Relaxed structures from a DFT study of these cases:
- an In dangling bond (backed by two P and one O) near the interface of Al2O3 on In-terminated InP(001)
- an In dangling bond (backed by two P and one O) with added H near the interface of Al2O3 on In-terminated InP(001)

They can include metastable forms and reference structures, such as a clean host or a free molecule. Learned potentials proposed many of the starting structures, and made any amorphous part.

A periodic cell (Al58H3In56O98P48, charge -1), relaxed in r2SCAN:
263
Lattice="11.8136 0 0 0 11.8136 0 0.3338 0.4991 31.6408" pbc="T T T"
In 6.454 5.723 0.004
In 0.506 0.131 0.081
In 8.982 3.052 0.145
O 7.891 10.848 0.107
In 2.759 3.305 0.226
In 11.496 6.305 0.166
In 6.063 0.042 0.423
In 8.922 9.232 0.919
In 2.936 9.082 1.004
P 4.513 4.759 1.531
P 7.407 1.78 1.695
P 10.282 4.649 1.686
P 1.538 1.717 1.823
P 1.349 7.409 1.839
P 7.31 7.49 1.766
P 10.643 10.783 1.86
P 4.547 10.642 2.03
In 5.885 3.28 3.137
In 8.961 0.31 3.208
In 11.81 3.201 3.19
In 3.056 6.065 3.215
In 8.847 6.094 3.255
In 0.042 9.112 3.321
In 2.969 0.327 3.39
In 5.972 9 3.373
P 4.538 1.777 4.732
P 10.358 1.779 4.749
P 1.531 4.624 4.68
P 7.374 4.64 4.723
P 10.36 7.581 4.715
P 7.499 10.578 4.685
P 4.412 7.583 4.763
P 1.548 10.557 4.793
In 6.009 0.246 6.189
In 11.836 0.251 6.2
In 2.992 3.182 6.207
In 8.851 3.191 6.236
In 0.084 6.139 6.186
In 5.937 6.127 6.216
In 8.921 9.088 6.207
In 2.984 9.071 6.279
P 10.375 4.676 7.644
P 1.519 1.705 7.684
P 7.402 1.73 7.73
P 4.459 4.656 7.657
P 1.539 7.573 7.727
P 7.421 7.623 7.673
P 4.508 10.574 7.651
P 10.382 10.569 7.681
In 2.994 0.188 9.143
In 11.813 3.179 9.144
In 8.926 6.154 9.147
In 8.901 0.234 9.162
In 5.869 3.236 9.249
In 5.956 9.109 9.167
In 11.854 9.075 9.153
In 3.047 6.059 9.251
P 4.496 1.59 10.619
P 10.392 1.683 10.647
P 1.386 4.702 10.62
P 7.476 4.678 10.627
P 4.487 7.639 10.643
P 7.457 10.549 10.645
P 1.482 10.575 10.632
H 4.394 4.585 10.702
P 10.379 7.623 10.651
In 3.24 3.448 11.849
In 5.996 0.213 12.118
In 8.943 3.21 12.092
In 5.921 6.084 12.098
In 2.957 9.078 12.064
In 8.909 9.076 12.133
In 11.91 0.283 12.179
In 11.813 6.147 12.167
P 1.612 1.902 13.469
P 4.455 10.532 13.5
P 7.457 1.762 13.567
P 1.512 7.633 13.626
P 7.475 7.564 13.62
P 10.37 10.57 13.603
P 10.385 4.637 13.657
P 4.51 4.676 13.703
In 3.007 0.306 14.846
In 5.995 9.149 14.96
In 8.925 0.296 15.056
In 5.963 3.161 15.116
In 11.891 3.155 15.114
In 2.989 6.133 15.087
In 11.77 9.043 15.112
In 8.938 6.087 15.166
P 1.423 10.764 16.346
P 4.623 1.452 16.454
P 4.607 7.6 16.465
P 7.282 10.765 16.457
P 10.42 1.652 16.641
P 1.543 4.692 16.597
P 7.45 4.574 16.666
P 10.491 7.457 16.736
In 2.967 9.147 17.44
In 8.815 9.123 17.535
In 3.036 2.934 17.642
In 6.32 6.431 17.961
In 0.325 0.425 18.165
In 8.863 2.981 18.167
In 6.034 0.346 18.439
In 0.464 6.165 18.446
O 1.489 7.956 18.354
O 7.3 8.104 18.606
O 1.5 2.02 18.784
O 7.764 1.4 19.143
O 4.417 3.307 19.156
H 9.63 4.02 19.32
O 2.643 10.16 19.311
O 8.596 10.242 19.363
O 3.337 5.976 19.671
Al 1.289 8.999 19.738
O 4.301 0.67 19.763
O 5.6 10.228 19.81
O 0.669 4.591 19.91
Al 7.113 9.292 19.915
Al 4.564 4.814 19.993
O 6.039 5.818 19.971
O 11.392 9.337 19.989
O 11.514 11.782 20.099
Al 1.088 2.913 20.232
Al 10.072 10.655 20.319
Al 3.95 10.835 20.32
O 11.696 6.942 20.631
Al 4.343 2.222 20.737
Al 7.925 1.413 20.949
O 11.378 2.461 21.009
O 6.213 2.17 21.126
Al 3.04 6.795 21.142
O 2.231 8.321 21.095
O 2.558 2.92 21.228
O 9.492 0.45 21.335
Al 0.399 5.488 21.393
O 7.119 8.231 21.387
Al 6.156 6.711 21.536
Al 10.929 8.334 21.495
O 4.712 4.009 21.586
O 9.535 9.55 21.613
O 8.49 3.054 21.702
Al 11.339 0.788 21.788
O 3.152 10.636 21.992
Al 10.218 3.248 22.131
Al 6.651 3.67 22.121
O 2.065 5.638 22.139
O 4.493 6.898 22.14
O 7.261 11.946 22.134
O 4.231 1.169 22.345
O 10.875 4.881 22.399
O 1.201 0.891 22.549
Al 3.022 4.061 22.586
O 6.871 5.435 22.555
O 9.82 7.383 22.632
Al 2.122 9.245 22.622
Al 8.429 8.567 22.678
O 0.302 9.053 22.677
Al 5.908 1.064 22.802
Al 8.908 11.513 23.005
Al 2.817 12.122 22.995
O 10.803 11.465 23.215
O 10.927 2.299 23.455
O 6.442 2.672 23.573
Al 10.19 6.012 23.644
O 1.565 3.709 23.764
O 2.84 8.091 23.788
O 4.1 4.729 23.875
O 8.496 9.98 23.861
Al 0.982 2.026 23.954
Al 3.771 6.547 23.972
O 7.566 7.701 24.023
Al 11.729 10.217 23.978
O 8.761 1.11 24.153
O 1.744 10.324 24.24
Al 7.161 6.016 24.252
O 8.873 5.189 24.449
O 2.741 1.211 24.546
O 6.087 0.425 24.578
O 11.665 6.348 24.594
Al 7.259 1.733 24.799
Al 1.128 5.089 24.866
O 5.271 6.841 24.853
Al 10.23 1.631 25.097
Al 2.356 8.963 25.253
Al 8.13 8.952 25.289
O 12.016 1.413 25.414
Al 4.986 4.521 25.384
O 6.722 4.754 25.421
O 2.561 5.943 25.386
O 10.95 9.556 25.411
O 6.318 9.561 25.578
O 9.401 7.585 25.76
Al 8.453 4.125 25.9
Al 11.318 7.754 25.873
O 10.15 3.312 25.982
Al 5.368 8.16 26.048
Al 6.038 11.236 26.048
Al 3.648 1.372 26.061
O 4.57 2.937 26.129
O 7.761 2.494 26.248
O 1.2 8.304 26.385
O 3.689 8.737 26.366
O 9.684 0.46 26.487
O 0.997 4.264 26.45
O 4.524 11.79 26.74
O 8.546 9.722 26.895
Al 10.226 10.514 26.883
Al 0.717 0.961 26.997
O 4.462 5.304 27.002
Al 2.582 5.071 27.141
Al 11.369 3.577 27.243
O 11.058 6.521 27.198
Al 9.293 6.637 27.24
O 6.527 7.447 27.238
O 12.031 11.159 27.237
O 2.356 1.423 27.31
O 8.606 5.043 27.441
O 6.897 12.077 27.399
Al 8.383 1.283 27.591
Al 2.562 8.068 27.749
Al 4.782 3.623 27.892
O 11.505 1.98 28.044
O 1.892 6.407 28.109
Al 5.524 6.313 28.259
Al 7.623 8.857 28.251
O 3.042 3.777 28.368
O 10.778 9.419 28.415
O 4.122 7.524 28.539
Al 5.356 12.138 28.53
O 4.86 2.05 28.618
O 6.125 4.614 28.641
Al 12.052 6.121 28.562
O 6.047 9.68 28.609
O 8.811 7.472 28.659
O 8.526 2.671 28.76
O 11.641 4.417 28.822
Al 0.382 10.351 28.771
Al 3.041 1.903 28.943
Al 7.854 4.252 28.911
O 1.973 9.506 28.855
O 9.195 12.121 29.033
O 3.66 11.927 29.336
Al 10.648 1.209 29.423
Al 5.144 8.543 29.563
Al 9.981 8.398 29.677
O 11.443 7.106 29.805
O 8.442 9.541 29.757
O 6.104 7.088 29.917
O 11.779 11.696 29.899
Al 2.996 10.487 29.974
Al 8.03 11.21 29.997
O 6.427 12.015 30.012
O 1.716 2.139 30.141
Al 0.552 3.486 30.178
O 8.11 4.839 30.609
O 10.895 2.475 30.724
O 4.147 9.357 30.712
H 4.265 2.972 30.867
O 1.275 4.736 31.185
O 10.36 8.455 31.424
O 2.095 10.825 31.434

A periodic cell (Al58H3In56O98P48, net moment 1 μB), relaxed in r2SCAN:
263
Lattice="11.8136 0 0 0 11.8136 0 0.3338 0.4991 31.6408" pbc="T T T"
In 6.46 5.715 -0.003
In 0.514 0.134 0.069
In 8.991 3.048 0.134
O 7.891 10.851 0.104
In 2.766 3.302 0.21
In 11.509 6.294 0.157
In 6.062 0.048 0.41
In 8.927 9.231 0.896
In 2.943 9.084 1
P 4.522 4.754 1.535
P 7.408 1.783 1.684
P 10.291 4.646 1.682
P 1.551 1.717 1.817
P 1.359 7.404 1.832
P 7.318 7.489 1.757
P 10.647 10.781 1.851
P 4.553 10.65 2.026
In 5.9 3.281 3.132
In 8.956 0.309 3.178
In 11.828 3.204 3.173
In 3.065 6.067 3.204
In 8.854 6.094 3.238
In 5.984 9.005 3.349
In 0.049 9.107 3.3
In 2.978 0.333 3.383
P 4.546 1.785 4.737
P 10.355 1.782 4.715
P 1.551 4.62 4.682
P 7.387 4.646 4.726
P 4.42 7.598 4.748
P 10.366 7.581 4.705
P 7.507 10.577 4.677
P 1.552 10.557 4.78
In 6.003 0.234 6.165
In 11.819 0.253 6.151
In 3.012 3.189 6.22
In 8.895 3.213 6.214
In 0.08 6.125 6.158
In 5.948 6.155 6.191
In 8.933 9.09 6.193
In 3.004 9.089 6.256
P 1.497 1.689 7.64
P 7.468 1.688 7.689
P 4.492 4.692 7.668
P 10.407 4.674 7.671
P 1.521 7.597 7.692
P 7.44 7.624 7.665
P 4.53 10.564 7.671
P 10.399 10.569 7.667
In 2.941 0.145 9.09
In 6.047 3.25 9.106
In 8.939 6.164 9.14
In 8.94 0.212 9.173
In 11.874 3.18 9.155
In 3.01 6.129 9.169
In 5.982 9.086 9.172
In 11.849 9.079 9.152
H 3.325 2.848 9.527
P 4.181 2.008 10.359
P 10.409 1.703 10.647
P 1.48 4.712 10.649
P 7.478 4.693 10.64
P 4.499 7.595 10.639
P 1.497 10.552 10.644
P 7.448 10.566 10.643
P 10.384 7.626 10.654
In 5.972 0.316 12.056
In 8.954 3.213 12.113
In 5.992 6.149 12.14
In 2.978 9.052 12.078
In 8.904 9.089 12.126
In 11.858 0.225 12.158
In 2.914 3.284 12.197
In 11.842 6.165 12.158
P 4.473 10.559 13.456
P 1.482 1.766 13.626
P 7.473 1.773 13.577
P 4.501 4.671 13.615
P 1.518 7.64 13.636
P 7.495 7.588 13.648
P 10.35 10.555 13.626
P 10.405 4.654 13.65
In 3.046 0.235 14.914
In 5.989 9.185 14.96
In 8.923 0.307 15.081
In 5.961 3.172 15.09
In 3.006 6.134 15.072
In 11.769 9.033 15.13
In 11.829 3.194 15.209
In 8.95 6.08 15.185
P 4.619 7.598 16.448
P 1.416 10.741 16.375
P 4.639 1.47 16.454
P 7.282 10.771 16.469
P 1.567 4.703 16.603
P 10.406 1.643 16.69
P 7.432 4.577 16.655
P 10.493 7.452 16.75
In 2.974 9.122 17.456
In 8.817 9.123 17.55
In 3.04 2.929 17.659
In 6.318 6.434 17.972
In 0.335 0.414 18.199
In 8.838 2.989 18.19
O 1.487 7.952 18.36
In 6.034 0.344 18.462
In 0.473 6.162 18.471
O 7.293 8.111 18.608
O 1.501 2.022 18.787
O 7.763 1.398 19.151
O 4.426 3.306 19.157
H 9.598 4.073 19.304
O 2.648 10.154 19.311
O 8.597 10.246 19.366
O 3.338 5.974 19.669
Al 1.286 8.999 19.745
O 4.293 0.672 19.757
O 5.604 10.239 19.809
O 0.669 4.586 19.914
Al 7.115 9.296 19.926
Al 4.565 4.813 19.999
O 6.04 5.817 19.973
O 11.386 9.332 19.983
O 11.523 11.775 20.122
Al 1.087 2.907 20.242
Al 10.073 10.656 20.332
Al 3.949 10.837 20.326
O 11.697 6.936 20.628
Al 4.344 2.22 20.745
Al 7.924 1.408 20.962
O 11.371 2.459 21.003
O 6.213 2.164 21.128
Al 3.041 6.792 21.145
O 2.23 8.316 21.095
O 2.56 2.917 21.229
O 9.491 0.445 21.341
Al 0.398 5.483 21.401
O 7.118 8.23 21.39
Al 6.158 6.709 21.543
Al 10.927 8.329 21.496
O 4.713 4.005 21.588
O 9.533 9.543 21.613
O 8.489 3.051 21.701
Al 11.335 0.795 21.813
O 3.151 10.63 21.991
Al 10.216 3.247 22.133
Al 6.65 3.665 22.126
O 2.065 5.633 22.138
O 4.494 6.893 22.14
O 7.259 11.938 22.138
O 4.231 1.157 22.344
O 10.874 4.877 22.403
O 1.205 0.89 22.552
Al 3.022 4.058 22.592
O 6.871 5.43 22.557
O 9.821 7.377 22.63
Al 2.123 9.239 22.624
Al 8.43 8.562 22.683
O 0.302 9.05 22.673
Al 5.907 1.055 22.81
Al 8.905 11.509 23.015
Al 2.816 12.112 23.001
O 10.8 11.459 23.224
O 10.929 2.281 23.443
O 6.44 2.666 23.576
Al 10.19 6.011 23.65
O 1.564 3.708 23.764
O 2.841 8.086 23.788
O 4.102 4.725 23.877
O 8.498 9.975 23.865
Al 0.993 2.021 23.961
Al 3.773 6.543 23.979
O 7.567 7.696 24.024
Al 11.73 10.211 23.98
O 8.758 1.109 24.156
O 1.747 10.321 24.236
Al 7.16 6.011 24.255
O 8.873 5.184 24.449
O 2.744 1.208 24.548
O 6.086 0.421 24.582
O 11.668 6.346 24.593
Al 7.257 1.731 24.807
Al 1.13 5.087 24.87
O 5.276 6.835 24.854
Al 10.231 1.624 25.096
Al 8.132 8.946 25.294
Al 2.36 8.961 25.254
O 12.019 1.413 25.415
Al 4.989 4.514 25.386
O 6.724 4.747 25.423
O 2.565 5.939 25.387
O 10.953 9.55 25.412
O 6.322 9.556 25.581
O 9.404 7.579 25.758
Al 8.456 4.12 25.899
Al 11.322 7.751 25.874
O 10.153 3.306 25.976
Al 5.372 8.154 26.05
Al 3.652 1.367 26.063
O 4.573 2.931 26.131
Al 6.041 11.229 26.051
O 7.762 2.491 26.255
O 1.204 8.301 26.385
O 3.694 8.733 26.365
O 9.688 0.455 26.486
O 1 4.261 26.452
O 4.527 11.784 26.744
O 8.551 9.715 26.899
Al 10.23 10.509 26.884
Al 0.72 0.957 26.997
O 4.466 5.298 27.003
Al 2.586 5.066 27.142
Al 11.37 3.573 27.24
O 11.062 6.516 27.195
Al 9.297 6.631 27.239
O 6.534 7.442 27.24
O 12.034 11.155 27.235
O 2.359 1.419 27.311
O 8.613 5.036 27.441
O 6.901 12.072 27.399
Al 8.387 1.277 27.592
Al 2.567 8.064 27.749
Al 4.787 3.62 27.893
O 11.51 1.978 28.046
O 1.898 6.403 28.109
Al 5.529 6.308 28.258
Al 7.631 8.848 28.255
O 3.045 3.772 28.372
O 10.783 9.414 28.416
O 4.128 7.522 28.539
Al 5.358 12.135 28.527
O 4.864 2.047 28.62
O 6.131 4.608 28.643
Al 12.058 6.116 28.556
O 6.059 9.675 28.617
O 8.818 7.464 28.661
O 8.542 2.665 28.766
O 11.643 4.414 28.821
Al 0.387 10.348 28.769
Al 3.045 1.898 28.94
Al 7.861 4.245 28.908
O 1.977 9.503 28.855
O 9.197 12.111 29.031
O 3.663 11.925 29.338
Al 10.646 1.207 29.419
Al 5.149 8.539 29.564
Al 9.992 8.39 29.676
O 11.451 7.1 29.802
O 8.451 9.532 29.768
O 6.106 7.082 29.919
O 11.783 11.696 29.896
Al 2.999 10.483 29.972
Al 8.03 11.202 29.992
O 6.429 12.013 30.007
O 1.728 2.14 30.148
Al 0.558 3.483 30.172
O 8.116 4.835 30.608
O 10.905 2.469 30.727
O 4.153 9.355 30.713
H 4.29 2.982 30.866
O 1.278 4.733 31.186
O 10.372 8.444 31.426
O 2.1 10.824 31.435

A periodic cell (Al58H3In56O98P48, charge +1), relaxed in r2SCAN:
263
Lattice="11.8136 0 0 0 11.8136 0 0.3338 0.4991 31.6408" pbc="T T T"
In 0.51 0.134 0.054
In 8.98 3.031 0.115
In 11.51 6.27 0.144
O 7.883 10.853 0.098
In 2.752 3.292 0.187
In 6.052 0.039 0.405
In 8.912 9.222 0.866
In 2.938 9.078 0.989
P 4.507 4.751 1.518
P 7.404 1.772 1.683
P 10.276 4.632 1.675
P 1.543 1.712 1.81
P 1.356 7.392 1.821
P 7.306 7.486 1.75
P 10.636 10.77 1.834
P 4.551 10.636 2.029
In 5.877 3.271 3.101
In 8.954 0.293 3.166
In 11.808 3.189 3.153
In 3.073 6.072 3.187
In 8.846 6.091 3.217
In 5.976 8.986 3.35
In 0.034 9.088 3.267
In 2.975 0.33 3.362
P 4.538 1.779 4.729
P 10.357 1.765 4.726
P 1.54 4.618 4.651
P 7.354 4.65 4.697
P 10.355 7.574 4.698
P 1.555 10.53 4.746
P 7.5 10.568 4.674
P 4.419 7.581 4.772
In 11.828 0.192 6.116
In 0.096 6.127 6.117
In 5.996 0.224 6.15
In 3.006 3.211 6.173
In 8.827 3.195 6.156
In 5.946 6.131 6.211
In 8.924 9.083 6.181
In 3.006 9.101 6.25
P 1.557 1.645 7.61
P 10.347 4.7 7.609
P 7.43 1.698 7.689
P 4.471 4.653 7.69
P 1.503 7.607 7.677
P 7.435 7.624 7.672
P 4.51 10.59 7.677
P 10.384 10.566 7.671
In 11.522 2.833 8.79
In 3.073 6.217 9.11
In 3.014 0.212 9.175
In 8.877 0.185 9.157
In 5.955 3.183 9.159
In 8.905 6.16 9.165
In 5.973 9.108 9.157
In 11.847 9.089 9.154
H 0.829 4.12 10.087
P 4.476 1.718 10.637
P 7.431 4.683 10.622
P 1.507 10.566 10.628
P 10.358 1.662 10.671
P 4.52 7.626 10.651
P 10.393 7.614 10.654
P 7.432 10.558 10.662
P 1.718 4.917 10.863
In 5.993 0.276 12.119
In 8.921 3.248 12.102
In 2.982 9.077 12.078
In 8.915 9.086 12.135
In 11.885 0.205 12.167
In 3.066 3.173 12.18
In 6.001 6.159 12.155
In 11.823 6.243 12.27
P 4.475 10.556 13.481
P 1.494 1.784 13.598
P 7.473 1.782 13.573
P 4.518 4.677 13.623
P 10.355 10.563 13.626
P 10.398 4.649 13.653
P 7.504 7.593 13.655
P 1.542 7.694 13.682
In 3.042 0.256 14.921
In 6.001 9.184 14.982
In 8.923 0.311 15.083
In 5.97 3.188 15.11
In 3.013 6.131 15.085
In 11.844 3.198 15.209
In 8.954 6.089 15.202
In 11.769 9.066 15.169
P 1.428 10.763 16.389
P 4.644 1.479 16.454
P 4.624 7.601 16.453
P 7.288 10.781 16.473
P 1.568 4.709 16.606
P 10.41 1.649 16.678
P 7.446 4.584 16.668
P 10.497 7.462 16.756
In 2.983 9.13 17.466
In 8.823 9.134 17.562
In 3.042 2.934 17.666
In 6.326 6.442 17.982
In 0.333 0.421 18.21
In 8.851 2.99 18.203
O 1.481 7.97 18.35
In 6.035 0.351 18.479
In 0.489 6.171 18.49
O 7.291 8.126 18.607
O 1.493 2.036 18.781
O 7.769 1.404 19.15
O 4.429 3.317 19.153
H 9.625 4.079 19.3
O 2.647 10.163 19.31
O 8.594 10.26 19.366
O 4.285 0.684 19.749
O 3.329 5.982 19.665
Al 1.282 9.009 19.745
O 5.605 10.256 19.803
O 0.669 4.591 19.917
Al 7.114 9.307 19.932
Al 4.559 4.822 20
O 6.034 5.827 19.971
O 11.381 9.34 19.977
O 11.52 11.785 20.124
Al 1.084 2.912 20.245
Al 10.07 10.667 20.337
Al 3.946 10.849 20.329
O 11.697 6.94 20.622
Al 4.343 2.228 20.748
Al 7.923 1.413 20.966
O 11.365 2.467 20.998
O 6.211 2.168 21.122
Al 3.037 6.798 21.145
O 2.228 8.322 21.09
O 2.56 2.922 21.225
O 9.488 0.451 21.342
Al 0.395 5.489 21.406
O 7.113 8.238 21.388
Al 6.155 6.716 21.546
Al 10.922 8.334 21.493
O 4.71 4.009 21.585
O 9.528 9.546 21.609
O 8.486 3.058 21.696
Al 11.329 0.809 21.825
O 3.148 10.633 21.987
Al 10.212 3.254 22.132
Al 6.647 3.669 22.125
O 2.062 5.638 22.136
O 4.49 6.896 22.137
O 7.255 11.94 22.135
O 4.229 1.157 22.338
O 10.871 4.883 22.403
O 1.204 0.896 22.55
Al 3.018 4.063 22.592
O 6.868 5.434 22.554
O 9.819 7.381 22.625
Al 2.12 9.243 22.623
Al 8.428 8.566 22.683
O 0.299 9.056 22.667
Al 5.903 1.055 22.813
Al 8.9 11.512 23.018
Al 2.813 12.113 23.001
O 10.796 11.462 23.225
O 10.927 2.276 23.433
O 6.436 2.667 23.572
Al 10.185 6.018 23.651
O 1.559 3.712 23.761
O 2.838 8.089 23.785
O 4.099 4.728 23.874
O 8.495 9.978 23.865
Al 0.994 2.025 23.961
Al 3.77 6.546 23.98
O 7.565 7.699 24.022
Al 11.728 10.214 23.978
O 8.753 1.115 24.155
O 1.746 10.325 24.232
Al 7.157 6.014 24.254
O 8.87 5.187 24.446
O 2.742 1.213 24.545
O 6.082 0.424 24.583
O 11.667 6.352 24.589
Al 7.251 1.736 24.808
Al 1.127 5.092 24.868
O 5.275 6.836 24.852
Al 10.229 1.624 25.092
Al 8.13 8.948 25.294
Al 2.359 8.965 25.251
O 12.016 1.418 25.413
Al 4.987 4.515 25.383
O 6.722 4.747 25.419
O 2.563 5.941 25.386
O 10.952 9.553 25.41
O 6.322 9.558 25.582
O 9.401 7.581 25.754
Al 8.454 4.122 25.894
Al 11.321 7.756 25.871
O 10.15 3.307 25.969
Al 5.372 8.156 26.047
Al 3.65 1.369 26.061
O 4.571 2.933 26.13
Al 6.038 11.231 26.051
O 7.758 2.494 26.258
O 1.204 8.305 26.384
O 3.694 8.736 26.362
O 9.686 0.458 26.484
O 0.997 4.264 26.45
O 4.524 11.787 26.745
O 8.551 9.715 26.902
Al 10.227 10.511 26.881
Al 0.717 0.96 26.993
O 4.465 5.3 27.001
Al 2.585 5.068 27.138
Al 11.366 3.575 27.233
O 11.06 6.519 27.189
Al 9.295 6.632 27.233
O 6.533 7.444 27.24
O 12.03 11.158 27.233
O 2.356 1.422 27.308
O 8.613 5.035 27.437
O 6.897 12.074 27.4
Al 8.384 1.278 27.588
Al 2.567 8.067 27.744
Al 4.785 3.623 27.891
O 11.51 1.982 28.046
O 1.9 6.405 28.106
Al 5.527 6.309 28.253
Al 7.636 8.845 28.257
O 3.043 3.775 28.373
O 10.784 9.412 28.417
Al 12.058 6.117 28.545
O 4.129 7.526 28.536
Al 5.353 12.142 28.523
O 4.861 2.052 28.622
O 6.13 4.61 28.642
O 6.07 9.677 28.628
O 8.819 7.461 28.66
O 8.548 2.664 28.771
O 11.635 4.417 28.816
Al 0.387 10.347 28.763
Al 3.043 1.902 28.934
Al 7.86 4.244 28.9
O 1.977 9.505 28.853
O 9.191 12.106 29.026
O 3.659 11.931 29.338
Al 10.637 1.205 29.41
Al 5.15 8.541 29.562
Al 9.997 8.382 29.673
O 11.459 7.101 29.796
O 8.457 9.527 29.779
O 6.104 7.082 29.918
O 11.78 11.697 29.891
Al 2.998 10.486 29.966
Al 8.02 11.197 29.983
O 6.422 12.015 30.006
O 1.731 2.149 30.154
Al 0.548 3.482 30.16
O 8.111 4.83 30.605
O 10.902 2.463 30.724
O 4.152 9.358 30.71
H 4.304 2.974 30.877
O 1.262 4.731 31.186
O 10.366 8.416 31.43
O 2.099 10.825 31.434
In 6.79 6.207 31.627
